Relaxed structures: C2/m NbAs2(001) on P-3m1 AgScSe2(10-10)

6 cells of NbAs2(001) on 4 of AgScSe2(10-10), with [110] along [2-42-3]; the film is strained by +4.9% and +2.1% in the plane and −2.4% along its normal. The learned potential PET-MAD placed the film on the substrate, for up to three pairs of terminations. DFT then relaxed up to 6 Å on each side of the interface, with the rest of the substrate held and the rest of the film rigid, and the same atoms of each slab alone.

The interface (28 Ag, 48 As, 24 Nb, 28 Sc and 56 Se atoms), relaxed in r2SCAN+rVV10:
184
Lattice="7.7702 6.591 0 -7.7702 6.591 0 0 0 50.4" pbc="T T F"
Se -5.827 8.192 7.349
Se -1.942 8.192 7.349
Se 1.943 8.192 7.349
Se 5.828 8.192 7.349
Sc -0.001 2.928 8.532
Sc -3.886 9.518 8.532
Sc -0.001 9.518 8.532
Sc 3.884 9.518 8.532
Ag -3.889 6.527 8.589
Ag -0.004 6.527 8.589
Ag 3.881 6.527 8.589
Ag -0.004 13.118 8.589
Se -1.944 4.685 9.443
Se 1.941 4.685 9.443
Se -1.944 11.276 9.443
Se 1.941 11.276 9.443
Se 0 1.694 10.827
Se -3.885 8.285 10.827
Se 0 8.285 10.827
Se 3.885 8.285 10.827
Sc -1.943 3.293 11.828
Sc 1.942 3.292 11.828
Ag -5.83 6.482 11.767
Ag -1.945 6.482 11.767
Ag 1.94 6.482 11.767
Ag 5.825 6.482 11.767
Sc -1.943 9.884 11.828
Sc 1.942 9.883 11.828
Se -3.885 4.833 12.94
Se 0 4.833 12.94
Se 3.885 4.833 12.94
Se 0 11.424 12.94
Se -1.943 1.758 14.062
Se 1.942 1.758 14.062
Se -1.943 8.349 14.062
Se 1.942 8.349 14.062
Ag 0 0 15.183
Sc -3.885 3.296 15.183
Sc 0 3.296 15.183
Sc 3.885 3.295 15.183
Ag -3.885 6.591 15.183
Ag 0 6.591 15.183
Ag 3.885 6.591 15.183
Sc 0 9.886 15.183
Se -1.943 4.833 16.305
Se 1.942 4.833 16.305
Se -1.943 11.424 16.305
Se 1.942 11.424 16.305
Se 0 1.758 17.426
Se -3.885 8.349 17.426
Se 0 8.349 17.426
Se 3.885 8.349 17.426
Sc -1.943 3.296 18.548
Sc 1.942 3.296 18.548
Ag -5.828 6.591 18.548
Ag -1.943 6.591 18.548
Ag 1.942 6.591 18.548
Ag 5.828 6.591 18.548
Sc -1.943 9.887 18.548
Sc 1.942 9.886 18.548
Se -3.885 4.833 19.669
Se 0 4.833 19.669
Se 3.885 4.833 19.669
Se 0 11.424 19.669
Se -1.943 1.758 20.791
Se 1.942 1.758 20.791
Se -1.943 8.349 20.791
Se 1.942 8.349 20.791
Ag 0 0 21.913
Sc -3.885 3.296 21.913
Sc 0 3.296 21.913
Sc 3.885 3.295 21.913
Ag -3.885 6.591 21.913
Ag 0 6.591 21.913
Ag 3.885 6.591 21.913
Sc 0 9.886 21.913
Se -1.943 4.833 23.034
Se 1.942 4.833 23.034
Se -1.943 11.424 23.034
Se 1.942 11.424 23.034
Se 0 1.758 24.155
Se -3.885 8.349 24.155
Se 0 8.349 24.155
Se 3.885 8.349 24.155
Sc -1.919 3.336 25.229
Sc -1.976 9.895 25.244
Sc 1.972 9.87 25.184
Sc 1.933 3.355 25.272
Ag 1.898 6.538 25.34
Ag -5.8 6.686 25.298
Ag 5.737 6.673 25.348
Ag -1.854 6.651 25.449
Se -3.894 4.905 26.226
Se 0 11.494 26.206
Se -0.035 4.832 26.448
Se 3.914 4.852 26.413
Se 2.043 8.273 27.409
Se 1.896 1.929 27.558
Se -1.971 8.368 27.621
Se -1.921 1.791 27.702
Sc 0.139 9.851 28.228
Sc -3.959 3.415 28.305
Ag -7.639 6.632 28.491
Sc 3.961 3.376 28.599
Sc -0.049 3.498 28.778
Se -2.323 5.116 29.507
Se 1.908 11.247 29.479
Se 2.027 5.094 29.611
Se -1.46 11.463 29.826
Ag 4.364 7.551 29.851
Ag -0.507 7.79 30.058
Ag -5.48 7.864 30.083
Nb 1.811 6.835 31.536
Nb 6.876 6.778 31.549
Nb -3.255 6.868 31.531
Nb 0.4 10.267 31.459
As 0.223 2.607 31.59
Nb 2.912 3.624 31.675
Nb -2.239 3.658 31.656
As 2.95 9.209 31.783
As -2.243 9.235 31.961
As 4.28 5.942 32.115
As -6.076 6.033 32.087
As -0.779 5.985 32.174
As 0.602 8.398 33.442
As -1.982 1.707 33.512
As -4.571 8.322 33.535
As -3.283 5.098 33.562
As 1.873 5.084 33.594
As -0.669 11.636 33.558
Nb 0.586 0.803 34.082
Nb -0.72 4.129 34.088
Nb 4.487 4.1 34.095
Nb -2.032 7.443 34.081
Nb 3.15 7.428 34.062
Nb 1.878 10.76 34.05
As 0.756 2.767 35.892
As -5.752 6.081 35.916
As -0.559 6.076 35.922
As 4.616 6.086 35.904
As -1.837 9.377 35.927
As 3.319 9.405 35.89
As -2.112 3.639 36.308
As 3.068 3.639 36.308
As -3.407 6.935 36.308
As 1.773 6.935 36.308
As 6.953 6.935 36.308
As 0.478 10.23 36.308
Nb -0.65 2.279 38.134
Nb -1.945 5.574 38.134
Nb 3.235 5.574 38.134
Nb -3.24 8.87 38.134
Nb 1.94 8.87 38.134
Nb 0.645 12.165 38.134
As -4.533 4.657 38.647
As 0.647 4.657 38.647
As -5.828 7.952 38.647
As -0.648 7.952 38.647
As 4.532 7.952 38.647
As -1.943 11.248 38.647
As -0.4 0.483 40.221
As -1.695 3.779 40.221
As 3.485 3.779 40.221
As -2.99 7.074 40.221
As 2.19 7.074 40.221
As 0.895 10.37 40.221
Nb 0.891 2.856 40.673
Nb -5.584 6.152 40.673
Nb -0.404 6.152 40.673
Nb 4.776 6.152 40.673
Nb -1.699 9.447 40.673
Nb 3.481 9.447 40.673
As -4.217 4.786 42.711
As 0.963 4.786 42.711
As -5.512 8.082 42.711
As -0.332 8.082 42.711
As 4.848 8.082 42.711
As -1.627 11.377 42.711
As 0.053 2.53 43.124
As -6.422 5.826 43.124
As -1.242 5.826 43.124
As 3.938 5.826 43.124
As -2.537 9.121 43.124
As 2.643 9.121 43.124

The strained slab of C2/m NbAs2(001) alone (48 As and 24 Nb atoms), relaxed in r2SCAN+rVV10:
72
Lattice="7.7702 6.591 0 -7.7702 6.591 0 0 0 25.6" pbc="T T F"
As 0.223 2.621 7.088
As -6.252 5.917 7.088
As -1.072 5.916 7.089
As 4.108 5.917 7.088
As -2.367 9.212 7.088
As 2.813 9.212 7.087
Nb -2.293 3.546 7.188
Nb 2.887 3.546 7.188
Nb -3.588 6.842 7.188
Nb 1.592 6.842 7.188
Nb 6.772 6.842 7.188
Nb 0.297 10.137 7.188
As -2.044 1.755 9.031
As -3.34 5.051 9.031
As 1.841 5.051 9.03
As -4.634 8.346 9.03
As 0.546 8.346 9.03
As -0.749 11.642 9.031
Nb 0.537 0.851 9.406
Nb -0.758 4.147 9.406
Nb 4.422 4.147 9.406
Nb -2.053 7.441 9.406
Nb 3.127 7.442 9.406
Nb 1.832 10.738 9.406
As 0.715 2.8 11.269
As -5.761 6.096 11.27
As -0.58 6.096 11.27
As 4.6 6.096 11.269
As -1.876 9.391 11.269
As 3.304 9.392 11.269
As -2.113 3.656 11.674
As 3.067 3.656 11.674
As -3.408 6.952 11.674
As 1.772 6.952 11.674
As 6.952 6.952 11.674
As 0.477 10.247 11.674
Nb -0.651 2.296 13.5
Nb -1.946 5.591 13.5
Nb 3.234 5.591 13.5
Nb -3.241 8.886 13.5
Nb 1.939 8.886 13.5
Nb 0.644 12.182 13.5
As -4.534 4.673 14.013
As 0.646 4.673 14.013
As -5.829 7.969 14.013
As -0.649 7.969 14.013
As 4.531 7.969 14.013
As -1.944 11.264 14.013
As -0.401 0.5 15.587
As -1.696 3.795 15.587
As 3.484 3.795 15.587
As -2.991 7.091 15.587
As 2.189 7.091 15.587
As 0.894 10.386 15.587
Nb 0.89 2.873 16.039
Nb -5.585 6.169 16.039
Nb -0.405 6.169 16.039
Nb 4.775 6.169 16.039
Nb -1.7 9.464 16.039
Nb 3.48 9.464 16.039
As -4.218 4.803 18.077
As 0.962 4.803 18.077
As -5.513 8.098 18.077
As -0.333 8.098 18.077
As 4.847 8.098 18.077
As -1.628 11.394 18.077
As 0.052 2.547 18.49
As -6.423 5.843 18.49
As -1.243 5.843 18.49
As 3.937 5.843 18.49
As -2.538 9.138 18.49
As 2.642 9.138 18.49

The interface (28 Ag, 48 As, 24 Nb, 28 Sc and 56 Se atoms), relaxed in r2SCAN+rVV10:
184
Lattice="7.7702 6.591 0 -7.7702 6.591 0 0 0 50.4" pbc="T T F"
Se -5.827 8.192 7.251
Se -1.942 8.192 7.251
Se 1.943 8.192 7.251
Se 5.828 8.192 7.251
Sc -0.001 2.928 8.434
Sc -3.886 9.518 8.434
Sc -0.001 9.518 8.434
Sc 3.884 9.518 8.434
Ag -3.889 6.527 8.491
Ag -0.004 6.527 8.491
Ag 3.881 6.527 8.491
Ag -0.004 13.118 8.491
Se -1.944 4.685 9.346
Se 1.941 4.685 9.346
Se -1.944 11.276 9.346
Se 1.941 11.276 9.346
Se 0 1.694 10.73
Se -3.885 8.285 10.73
Se 0 8.285 10.73
Se 3.885 8.285 10.73
Sc -1.943 3.293 11.73
Sc 1.942 3.292 11.73
Ag -5.83 6.482 11.669
Ag -1.945 6.482 11.669
Ag 1.94 6.482 11.669
Ag 5.825 6.482 11.669
Sc -1.943 9.884 11.73
Sc 1.942 9.883 11.73
Se -3.885 4.833 12.842
Se 0 4.833 12.842
Se 3.885 4.833 12.842
Se 0 11.424 12.842
Se -1.943 1.758 13.964
Se 1.942 1.758 13.964
Se -1.943 8.349 13.964
Se 1.942 8.349 13.964
Ag 0 0 15.085
Sc -3.885 3.296 15.085
Sc 0 3.296 15.085
Sc 3.885 3.295 15.085
Ag -3.885 6.591 15.085
Ag 0 6.591 15.085
Ag 3.885 6.591 15.085
Sc 0 9.886 15.085
Se -1.943 4.833 16.207
Se 1.942 4.833 16.207
Se -1.943 11.424 16.207
Se 1.942 11.424 16.207
Se 0 1.758 17.328
Se -3.885 8.349 17.328
Se 0 8.349 17.328
Se 3.885 8.349 17.328
Sc -1.943 3.296 18.45
Sc 1.942 3.296 18.45
Ag -5.828 6.591 18.45
Ag -1.943 6.591 18.45
Ag 1.942 6.591 18.45
Ag 5.828 6.591 18.45
Sc -1.943 9.887 18.45
Sc 1.942 9.886 18.45
Se -3.885 4.833 19.572
Se 0 4.833 19.572
Se 3.885 4.833 19.572
Se 0 11.424 19.572
Se -1.943 1.758 20.693
Se 1.942 1.758 20.693
Se -1.943 8.349 20.693
Se 1.942 8.349 20.693
Ag 0 0 21.815
Sc -3.885 3.296 21.815
Sc 0 3.296 21.815
Sc 3.885 3.295 21.815
Ag -3.885 6.591 21.815
Ag 0 6.591 21.815
Ag 3.885 6.591 21.815
Sc 0 9.886 21.815
Se -1.943 4.833 22.936
Se 1.942 4.833 22.936
Se -1.943 11.424 22.936
Se 1.942 11.424 22.936
Se 0 1.758 24.058
Se -3.885 8.349 24.058
Se 0 8.349 24.058
Se 3.885 8.349 24.058
Sc -1.927 9.857 25.116
Sc -1.959 3.329 25.169
Sc 1.908 3.285 25.151
Ag -5.692 6.513 25.183
Ag -2.021 6.551 25.174
Ag 1.846 6.624 25.242
Ag 5.902 6.65 25.185
Sc 1.998 9.875 25.225
Se 3.903 4.862 26.118
Se -3.868 4.802 26.334
Se 0.013 11.394 26.336
Se 0.001 4.832 26.385
Se 1.947 1.683 27.27
Se -1.926 8.315 27.338
Se -2.038 1.916 27.523
Se 1.95 8.307 27.56
Ag 4.028 6.388 28.304
Ag 7.098 6.42 28.333
Sc -3.926 9.842 28.258
Sc 0.163 3.189 28.544
Sc -0.097 9.827 28.491
Ag -3.049 5.786 28.605
Ag 0.084 6.515 28.712
Sc 3.851 9.159 29.458
Se 2.062 4.84 29.676
Se -2.147 10.946 29.815
Se -5.246 4.718 29.975
As 1.333 1.772 30.518
As -1.708 6.446 30.638
As -4.057 8.72 30.705
Se -1.52 3.009 30.799
As 0.043 12.93 30.795
As 1.101 9.324 30.877
As 3.942 6.918 31.049
Nb 3.897 4.497 32.121
Nb 1.372 11.386 32.529
Nb -1.273 4.811 32.599
Nb -2.551 7.95 32.587
Nb -0.047 1.541 32.657
Nb 2.482 8.137 32.697
As 1.312 3.87 33.133
As -1.322 10.401 33.084
As -3.886 3.885 33.176
As -5.117 7.093 33.215
As 0 7.145 33.153
As 5.271 7.195 33.179
As 2.723 6.171 34.514
As -3.771 9.562 34.478
As -2.493 6.218 34.601
As 0.121 12.81 34.576
As -1.18 2.962 34.654
As 1.368 9.618 34.658
Nb 1.417 2.005 35.147
Nb 5.239 5.277 35.088
Nb -5.096 5.302 35.2
Nb 0.125 5.267 35.179
Nb -1.206 8.612 35.162
Nb 3.959 8.633 35.163
As -3.633 3.942 36.983
As 1.547 3.942 36.983
As -4.928 7.238 36.983
As 0.252 7.238 36.983
As 5.432 7.238 36.983
As -1.043 10.533 36.983
As -0.057 1.501 37.364
As -1.352 4.796 37.364
As 3.828 4.796 37.364
As -2.647 8.092 37.364
As 2.533 8.092 37.364
As 1.238 11.387 37.364
Nb 0.107 3.445 39.181
Nb -6.368 6.74 39.181
Nb -1.188 6.74 39.181
Nb 3.993 6.74 39.181
Nb -2.483 10.036 39.181
Nb 2.697 10.036 39.181
As -2.494 2.526 39.708
As 2.687 2.526 39.708
As -3.789 5.821 39.708
As 1.392 5.821 39.708
As 6.572 5.821 39.708
As 0.097 9.117 39.708
As 0.335 1.615 41.308
As -0.96 4.91 41.308
As 4.22 4.91 41.308
As -2.255 8.206 41.308
As 2.925 8.206 41.308
As 1.63 11.501 41.308
Nb -3.563 4.026 41.769
Nb 1.617 4.026 41.769
Nb -4.858 7.322 41.769
Nb 0.322 7.322 41.769
Nb 5.502 7.322 41.769
Nb -0.973 10.617 41.769
As -1.661 2.924 43.165
As -2.956 6.219 43.165
As 2.224 6.219 43.165
As -4.251 9.515 43.165
As 0.929 9.515 43.165
As -0.366 12.81 43.165

The strained slab of C2/m NbAs2(001) alone (48 As and 24 Nb atoms), relaxed in r2SCAN+rVV10:
72
Lattice="7.7702 6.591 0 -7.7702 6.591 0 0 0 25.6" pbc="T T F"
As -1.367 2.844 6.66
As -3.957 9.435 6.66
As 1.223 9.435 6.66
As -6.248 6.766 6.838
As -1.069 6.765 6.838
As 4.111 6.765 6.838
Nb 0.017 1.644 8.313
Nb -1.226 4.696 8.331
Nb 3.954 4.696 8.331
Nb -2.573 8.235 8.313
Nb 2.607 8.235 8.313
Nb 1.365 11.287 8.331
As -3.828 3.902 8.957
As 1.352 3.902 8.956
As -5.005 7.242 8.994
As 0.175 7.242 8.994
As 5.355 7.242 8.994
As -1.238 10.493 8.957
As -2.417 6.276 10.345
As 2.763 6.276 10.345
As 0.173 12.867 10.345
As -1.108 2.979 10.458
As -3.698 9.57 10.457
As 1.482 9.57 10.457
Nb 1.444 2.062 10.95
Nb -5.034 5.32 10.944
Nb 0.146 5.32 10.944
Nb 5.327 5.32 10.944
Nb -1.146 8.653 10.95
Nb 4.034 8.653 10.95
As -3.577 3.985 12.774
As 1.603 3.985 12.774
As -4.872 7.28 12.774
As 0.308 7.28 12.774
As 5.488 7.28 12.774
As -0.987 10.576 12.774
As -0.001 1.543 13.156
As -1.296 4.838 13.156
As 3.884 4.838 13.156
As -2.591 8.134 13.156
As 2.589 8.134 13.156
As 1.294 11.43 13.156
Nb 0.164 3.487 14.973
Nb -6.311 6.782 14.973
Nb -1.131 6.782 14.973
Nb 4.049 6.782 14.973
Nb -2.426 10.078 14.973
Nb 2.754 10.078 14.973
As -2.437 2.568 15.5
As 2.743 2.568 15.5
As -3.732 5.863 15.5
As 1.448 5.863 15.5
As 6.628 5.863 15.5
As 0.153 9.159 15.5
As 0.391 1.657 17.099
As -0.904 4.953 17.099
As 4.276 4.953 17.099
As -2.199 8.248 17.099
As 2.981 8.248 17.099
As 1.686 11.544 17.099
Nb -3.507 4.069 17.56
Nb 1.673 4.069 17.56
Nb -4.802 7.364 17.56
Nb 0.378 7.364 17.56
Nb 5.559 7.364 17.56
Nb -0.917 10.66 17.56
As -1.605 2.966 18.956
As -2.9 6.262 18.956
As 2.28 6.261 18.956
As -4.195 9.557 18.956
As 0.985 9.557 18.956
As -0.31 12.853 18.956

The interface (28 Ag, 48 As, 24 Nb, 28 Sc and 56 Se atoms), relaxed in r2SCAN+rVV10:
184
Lattice="7.7702 6.591 0 -7.7702 6.591 0 0 0 50.4" pbc="T T F"
Se -5.827 8.192 7.631
Se -1.942 8.192 7.631
Se 1.943 8.192 7.631
Se 5.828 8.192 7.631
Sc -0.001 2.928 8.815
Sc -3.886 9.518 8.815
Sc -0.001 9.518 8.815
Sc 3.884 9.518 8.815
Ag -3.889 6.527 8.872
Ag -0.004 6.527 8.872
Ag 3.881 6.527 8.872
Ag -0.004 13.118 8.872
Se -1.944 4.685 9.726
Se 1.941 4.685 9.726
Se -1.944 11.276 9.726
Se 1.941 11.276 9.726
Se 0 1.694 11.111
Se -3.885 8.285 11.111
Se 0 8.285 11.111
Se 3.885 8.285 11.111
Sc -1.943 3.293 12.111
Sc 1.942 3.292 12.111
Ag -5.83 6.482 12.05
Ag -1.945 6.482 12.05
Ag 1.94 6.482 12.05
Ag 5.825 6.482 12.05
Sc -1.943 9.884 12.111
Sc 1.942 9.883 12.111
Se -3.885 4.833 13.223
Se 0 4.833 13.223
Se 3.885 4.833 13.223
Se 0 11.424 13.223
Se -1.943 1.758 14.345
Se 1.942 1.758 14.345
Se -1.943 8.349 14.345
Se 1.942 8.349 14.345
Ag 0 0 15.466
Sc -3.885 3.296 15.466
Sc 0 3.296 15.466
Sc 3.885 3.295 15.466
Ag -3.885 6.591 15.466
Ag 0 6.591 15.466
Ag 3.885 6.591 15.466
Sc 0 9.886 15.466
Se -1.943 4.833 16.588
Se 1.942 4.833 16.588
Se -1.943 11.424 16.588
Se 1.942 11.424 16.588
Se 0 1.758 17.709
Se -3.885 8.349 17.709
Se 0 8.349 17.709
Se 3.885 8.349 17.709
Sc -1.943 3.296 18.831
Sc 1.942 3.296 18.831
Ag -5.828 6.591 18.831
Ag -1.943 6.591 18.831
Ag 1.942 6.591 18.831
Ag 5.828 6.591 18.831
Sc -1.943 9.887 18.831
Sc 1.942 9.886 18.831
Se -3.885 4.833 19.952
Se 0 4.833 19.952
Se 3.885 4.833 19.952
Se 0 11.424 19.952
Se -1.943 1.758 21.074
Se 1.942 1.758 21.074
Se -1.943 8.349 21.074
Se 1.942 8.349 21.074
Ag 0 0 22.195
Sc -3.885 3.296 22.195
Sc 0 3.296 22.195
Sc 3.885 3.295 22.195
Ag -3.885 6.591 22.195
Ag 0 6.591 22.195
Ag 3.885 6.591 22.195
Sc 0 9.886 22.195
Se -1.943 4.833 23.317
Se 1.942 4.833 23.317
Se -1.943 11.424 23.317
Se 1.942 11.424 23.317
Se 0 1.758 24.439
Se -3.885 8.349 24.439
Se 0 8.349 24.439
Se 3.885 8.349 24.439
Sc 1.884 3.313 25.518
Sc -1.932 3.355 25.529
Ag 5.894 6.625 25.539
Sc -1.905 9.875 25.513
Sc 1.966 9.921 25.537
Ag -5.814 6.612 25.635
Ag -1.907 6.613 25.736
Ag 1.828 6.634 25.659
Se 3.902 4.832 26.487
Se -3.895 4.843 26.636
Se 0.014 4.832 26.747
Se -0.008 11.412 26.677
Se -1.91 1.877 27.774
Se 1.937 1.89 27.814
Se -1.827 8.508 27.907
Se 1.837 8.542 27.867
Ag 3.777 6.835 28.343
Ag 0.04 0.126 28.64
Sc 3.944 3.471 28.728
Sc 3.848 9.91 28.908
Sc -0.004 3.263 29.133
Ag -3.738 7.198 29.283
Sc -0.047 10.156 29.257
Se -2.041 5.085 29.561
Se 2.007 5.06 29.626
Ag 0.01 7.08 29.637
Se -5.595 5.309 29.721
Se 5.626 5.381 29.751
As -1.463 2.044 31.481
As -4.048 8.548 31.504
As 1.038 8.595 31.583
As 2.835 4.378 31.802
As 3.493 9.026 31.816
As 0.062 10.965 31.787
As -2.078 4.45 31.915
As 0.895 2.411 31.97
As 4.924 5.617 32.133
As -1.699 8.948 32.072
As -5.625 5.572 32.188
As -0.095 5.784 32.16
Nb -5.373 7.68 33.732
Nb 5.001 7.728 33.701
Nb -3.997 4.314 33.772
Nb 1.183 4.332 33.86
Nb -0.204 7.692 33.87
Nb -1.45 10.871 33.887
As -2.765 6.71 34.402
As 2.44 6.715 34.405
As 7.587 6.715 34.4
As -1.415 3.43 34.504
As 3.73 3.413 34.476
As 1.148 10.008 34.512
As -5.22 5.81 35.817
As 5.129 5.841 35.842
As 3.83 9.091 35.807
As 1.249 2.467 35.856
As -0.035 5.802 35.886
As -1.344 9.087 35.929
Nb -1.365 1.567 36.45
Nb -2.66 4.863 36.45
Nb 2.52 4.863 36.45
Nb -3.955 8.158 36.45
Nb 1.225 8.158 36.45
Nb -0.07 11.454 36.45
As 0.097 0.207 38.277
As -1.198 3.502 38.277
As 3.982 3.502 38.277
As -2.493 6.798 38.277
As 2.687 6.798 38.277
As 1.392 10.093 38.277
As -4.053 4.344 38.667
As 1.127 4.344 38.667
As -5.348 7.639 38.667
As -0.168 7.639 38.667
As 5.012 7.639 38.667
As -1.463 10.935 38.667
Nb -2.605 2.992 40.507
Nb 2.575 2.992 40.507
Nb -3.9 6.287 40.507
Nb 1.28 6.287 40.507
Nb 6.46 6.287 40.507
Nb -0.015 9.583 40.507
As 0.033 2.098 40.846
As -1.262 5.394 40.846
As 3.918 5.394 40.846
As -2.557 8.689 40.846
As 2.623 8.689 40.846
As 1.328 11.985 40.846
Nb 0.344 0.331 42.714
Nb -0.952 3.626 42.714
Nb 4.229 3.626 42.714
Nb -2.247 6.922 42.714
Nb 2.934 6.922 42.714
Nb 1.638 10.217 42.714
As -3.509 4.546 42.829
As 1.671 4.546 42.829
As -4.804 7.841 42.829
As 0.376 7.841 42.829
As 5.556 7.841 42.829
As -0.919 11.137 42.829

The strained slab of C2/m NbAs2(001) alone (48 As and 24 Nb atoms), relaxed in r2SCAN+rVV10:
72
Lattice="7.7702 6.591 0 -7.7702 6.591 0 0 0 25.6" pbc="T T F"
As -3.233 4.646 7.069
As 1.948 4.649 7.07
As -4.528 7.944 7.069
As 0.652 7.944 7.069
As 5.831 7.942 7.069
As -0.643 11.239 7.069
As 1.03 2.389 7.599
As -5.445 5.684 7.6
As -0.266 5.684 7.599
As 4.913 5.683 7.6
As -1.561 8.979 7.6
As 3.619 8.978 7.6
Nb -4.004 4.341 9.522
Nb 1.176 4.342 9.522
Nb -5.299 7.637 9.522
Nb -0.119 7.637 9.522
Nb 5.061 7.636 9.522
Nb -1.414 10.932 9.522
As -0.116 0.132 10.06
As -1.411 3.427 10.06
As 3.77 3.428 10.061
As -2.706 6.723 10.06
As 2.475 6.723 10.061
As 1.18 10.019 10.061
As 1.298 2.496 11.545
As -5.177 5.792 11.545
As 0.003 5.792 11.545
As 5.183 5.792 11.545
As -1.292 9.087 11.545
As 3.889 9.087 11.545
Nb -1.309 1.581 12.103
Nb -2.604 4.877 12.103
Nb 2.576 4.877 12.103
Nb -3.899 8.172 12.103
Nb 1.281 8.172 12.103
Nb -0.014 11.468 12.103
As 0.153 0.221 13.931
As -1.142 3.516 13.931
As 4.038 3.516 13.931
As -2.437 6.812 13.931
As 2.743 6.812 13.931
As 1.448 10.107 13.931
As -3.997 4.358 14.321
As 1.183 4.358 14.321
As -5.292 7.653 14.321
As -0.112 7.653 14.321
As 5.069 7.653 14.321
As -1.407 10.949 14.321
Nb -2.549 3.006 16.16
Nb 2.631 3.006 16.16
Nb -3.844 6.301 16.16
Nb 1.336 6.301 16.16
Nb 6.516 6.301 16.16
Nb 0.041 9.597 16.16
As 0.089 2.112 16.5
As -1.206 5.408 16.5
As 3.974 5.408 16.5
As -2.501 8.703 16.5
As 2.679 8.703 16.5
As 1.384 11.999 16.5
Nb 0.4 0.345 18.368
Nb -0.895 3.64 18.368
Nb 4.285 3.64 18.368
Nb -2.19 6.936 18.368
Nb 2.99 6.936 18.368
Nb 1.695 10.231 18.368
As -3.453 4.56 18.482
As 1.727 4.56 18.482
As -4.748 7.855 18.482
As 0.432 7.855 18.482
As 5.612 7.855 18.482
As -0.863 11.151 18.482
